Relaxed structures: Fm-3m LaTe(100) on Fm-3m PbF2(110)

6 cells of LaTe(100) on 5 of PbF2(110), with [01-3] along [1-11]; the film is strained by +1.9% and −3.9% in the plane and +0.5% along its normal. The learned potential PET-MAD placed the film on the substrate, for up to three pairs of terminations. DFT then relaxed up to 6 Å on each side of the interface, with the rest of the substrate held and the rest of the film rigid, and the same atoms of each slab alone.

The interface (90 F, 24 La, 45 Pb and 24 Te atoms), relaxed in r2SCAN+rVV10:
183
Lattice="-8.335 5.8937 0 -4.1675 -11.7875 0 0 0 43.2" pbc="T T F"
F -10.419 -7.29 6.71
F -6.251 -7.29 6.71
Pb -8.353 -5.896 6.668
Pb -4.185 -5.896 6.668
F -10.417 -4.505 6.732
F -6.249 -4.505 6.732
F -2.082 -4.505 6.732
F -10.419 -1.397 6.71
F -6.251 -1.397 6.71
F -2.084 -1.397 6.71
Pb -8.353 -0.002 6.668
Pb -4.185 -0.002 6.668
Pb -0.018 -0.002 6.668
F -6.249 1.389 6.732
F -2.082 1.389 6.732
Pb -6.255 -8.841 8.549
Pb -10.422 -2.947 8.549
Pb -6.255 -2.947 8.549
Pb -2.087 -2.947 8.549
Pb -6.255 2.947 8.549
F -4.168 -10.387 8.572
F -8.339 -7.297 8.567
F -4.171 -7.297 8.567
F -8.336 -4.494 8.572
F -4.168 -4.494 8.572
F -8.339 -1.404 8.567
F -4.171 -1.404 8.567
F -8.336 1.4 8.572
F -4.168 1.4 8.572
F -8.339 4.49 8.567
F -10.416 -7.358 10.779
F -6.248 -7.358 10.779
Pb -8.34 -5.897 10.793
Pb -4.172 -5.897 10.793
F -10.419 -4.437 10.786
F -6.252 -4.437 10.786
F -2.084 -4.437 10.786
F -10.416 -1.464 10.779
F -6.248 -1.464 10.779
F -2.081 -1.464 10.779
Pb -8.34 -0.003 10.793
Pb -4.172 -0.003 10.793
Pb -0.005 -0.003 10.793
F -6.252 1.457 10.786
F -2.084 1.457 10.786
F -4.168 -10.314 12.851
Pb -6.251 -8.841 12.851
F -8.335 -7.367 12.851
F -4.168 -7.367 12.851
F -8.335 -4.42 12.851
F -4.168 -4.42 12.851
Pb -10.419 -2.947 12.851
Pb -6.251 -2.947 12.851
Pb -2.084 -2.947 12.851
F -8.335 -1.473 12.851
F -4.168 -1.473 12.851
F -8.335 1.473 12.851
F -4.168 1.473 12.851
Pb -6.251 2.947 12.851
F -8.335 4.42 12.851
F -6.251 -7.367 14.934
Pb -8.335 -5.894 14.934
Pb -4.168 -5.894 14.934
F -10.419 -4.42 14.934
F -6.251 -4.42 14.934
F -2.084 -4.42 14.934
F -10.419 -1.473 14.934
F -6.251 -1.473 14.934
F -2.084 -1.473 14.934
Pb -8.335 0 14.934
Pb -4.168 0 14.934
Pb 0 0 14.934
F -6.251 1.473 14.934
F -2.084 1.473 14.934
F -6.251 4.42 14.934
F -4.168 -10.314 17.018
Pb -6.251 -8.841 17.018
F -8.335 -7.367 17.018
F -4.168 -7.367 17.018
F -8.335 -4.42 17.018
F -4.168 -4.42 17.018
Pb -10.419 -2.947 17.018
Pb -6.251 -2.947 17.018
Pb -2.084 -2.947 17.018
F -8.335 -1.473 17.018
F -4.168 -1.473 17.018
F -8.335 1.473 17.018
F -4.168 1.473 17.018
Pb -6.251 2.947 17.018
F -8.335 4.42 17.018
F -2.092 -1.432 19.031
Pb -4.177 -11.71 19.132
F -6.096 -7.257 19.109
Pb -4.142 -5.864 19.097
F -6.178 -4.438 19.127
Pb -8.301 -0.022 19.072
Pb -4.103 0.056 19.061
F -2.067 1.405 19.055
F -6.481 4.297 19.077
F -1.98 -4.329 19.219
F -11.311 -3.74 19.185
F -6.25 -1.518 19.169
F -10.358 -1.338 19.199
F -6.25 1.51 19.201
Pb -8.261 -5.925 19.317
F -8.302 -8.521 19.681
F -8.516 -3.44 19.881
F -10.387 -5.574 20.928
Pb -6.012 3.009 20.956
Pb -6.346 -8.68 21.135
Pb -6.441 -2.971 21.061
Pb -2.066 -2.966 21.126
Pb -10.432 -2.845 21.082
F -4.091 -1.552 21.078
F -4.25 -4.311 21.189
F -8.163 1.609 21.177
F -4.174 -7.196 21.291
F -8.615 -1.12 21.338
F -4.323 1.251 21.433
F -8.308 4.49 21.462
F -4.359 -10.304 21.658
F -6.26 -0.779 22.417
Pb -7.733 -6.196 22.746
Pb -11.537 -5.836 22.865
F -2.01 -4.462 22.878
Pb -4.76 -5.693 23.122
Pb -4.176 -0.327 23.073
Pb -8.362 0.301 23.075
F -10.195 -1.163 23.476
F -2.542 1.708 23.513
F -4.68 -2.822 24.093
F -4.574 -8.159 24.225
F -0.851 -1.254 24.238
F -5.873 1.112 24.325
F -10.043 -3.568 24.392
La -6.614 -8.812 25.27
La -2.674 -7.452 25.47
La -8.757 -5.006 25.599
La -4.544 -3.065 26.264
La -0.558 -1.332 26.399
La -6.628 0.894 26.424
Te -7.712 -2.103 26.482
Te -9.883 1.498 26.472
Te -5.621 3.895 26.477
Te -5.684 -6.001 26.588
Te -3.508 0.006 26.612
Te -3.773 -10.157 26.711
Te -6.737 -8.973 29.717
Te -2.589 -7.044 29.674
Te -8.824 -5.036 29.654
Te -4.657 -3.081 29.693
Te -6.724 0.85 29.738
La -3.631 -9.979 29.83
La -5.708 -6.033 29.792
La -1.543 -4.109 29.761
La -7.797 -2.095 29.767
Te -0.481 -1.161 29.761
La -3.585 -0.136 29.814
La -5.662 3.802 29.77
Te -3.612 -9.963 32.93
Te -5.696 -6.034 32.93
Te -1.528 -4.069 32.93
Te -7.78 -2.105 32.93
Te -3.612 -0.14 32.93
Te -5.696 3.789 32.93
La -6.736 -8.983 33.1
La -2.568 -7.018 33.1
La -8.819 -5.054 33.1
La -4.652 -3.089 33.1
La -0.484 -1.125 33.1
La -6.735 0.84 33.1
La -3.61 -9.96 36.014
La -5.694 -6.031 36.014
La -1.526 -4.066 36.014
La -7.778 -2.102 36.014
La -3.61 -0.137 36.014
La -5.694 3.792 36.014
Te -6.736 -8.978 36.451
Te -2.568 -7.014 36.451
Te -8.82 -5.049 36.451
Te -4.652 -3.084 36.451
Te -0.485 -1.12 36.451
Te -6.736 0.845 36.451

The strained slab of Fm-3m LaTe(100) alone (24 La and 24 Te atoms), relaxed in r2SCAN+rVV10:
48
Lattice="-8.335 5.8937 0 -4.1675 -11.7875 0 0 0 24" pbc="T T F"
Te -3.721 -9.719 6.873
Te -5.805 -5.79 6.873
Te -1.638 -3.826 6.873
Te -7.889 -1.861 6.873
Te -3.721 0.104 6.873
Te -5.805 4.033 6.873
La -6.847 -8.737 7.349
La -2.68 -6.773 7.349
La -8.931 -4.808 7.349
La -4.763 -2.843 7.349
La -0.596 -0.879 7.349
La -6.847 1.086 7.349
La -3.721 -9.721 10.195
La -5.805 -5.791 10.195
La -1.637 -3.827 10.195
La -7.889 -1.862 10.195
La -3.721 0.102 10.195
La -5.805 4.032 10.195
Te -6.846 -8.738 10.492
Te -2.679 -6.774 10.492
Te -8.93 -4.809 10.492
Te -4.763 -2.845 10.492
Te -0.595 -0.88 10.492
Te -6.846 1.084 10.492
Te -3.725 -9.719 13.54
Te -5.809 -5.79 13.54
Te -1.641 -3.826 13.54
Te -7.893 -1.861 13.54
Te -3.725 0.103 13.54
Te -5.809 4.032 13.54
La -6.848 -8.739 13.71
La -2.681 -6.775 13.71
La -8.932 -4.81 13.71
La -4.765 -2.845 13.71
La -0.597 -0.881 13.71
La -6.848 1.084 13.71
La -3.723 -9.716 16.623
La -5.807 -5.787 16.623
La -1.639 -3.823 16.623
La -7.891 -1.858 16.623
La -3.723 0.107 16.623
La -5.807 4.036 16.623
Te -6.849 -8.735 17.061
Te -2.681 -6.77 17.061
Te -8.932 -4.805 17.061
Te -4.765 -2.841 17.061
Te -0.598 -0.876 17.061
Te -6.849 1.088 17.061
